Relaxed structures from a DFT study of the gas-phase ligand exchange Nb(CH3O)5 + BH3 → NbH(CH3O)4 + BH2OCH3

They can include metastable forms and fragments. Learned potentials proposed many of the starting structures.

An intermediate (1 B, 5 C, 18 H, 1 Nb and 5 O atoms, singlet), relaxed in ωB97X-D3(BJ):
30
pbc="F F F"
Nb -0.067 0.187 0.5
C -2.935 1.193 -0.392
H -2.651 1.653 -1.353
H -3.482 0.259 -0.6
H -3.594 1.883 0.161
O -1.788 0.933 0.372
C 1.311 1.193 -2.13
H 2.082 0.419 -2
H 1.64 2.13 -1.655
H 1.137 1.366 -3.203
O 0.09 0.789 -1.522
C 2.181 1.865 1.715
H 2.852 1.059 1.369
H 2.233 1.931 2.814
H 2.514 2.825 1.288
O 0.854 1.605 1.318
C 1.896 -2.156 -0.013
H 1.38 -2.813 0.71
H 1.636 -2.476 -1.035
H 2.985 -2.258 0.127
O 1.516 -0.821 0.198
C -1.876 -1.525 2.278
H -1.805 -1.703 3.364
H -2.141 -2.474 1.782
H -2.671 -0.784 2.086
O -0.638 -1.058 1.8
B -0.534 -0.529 -1.982
H -0.824 -1.121 -0.882
H -1.578 -0.347 -2.561
H 0.277 -1.222 -2.552
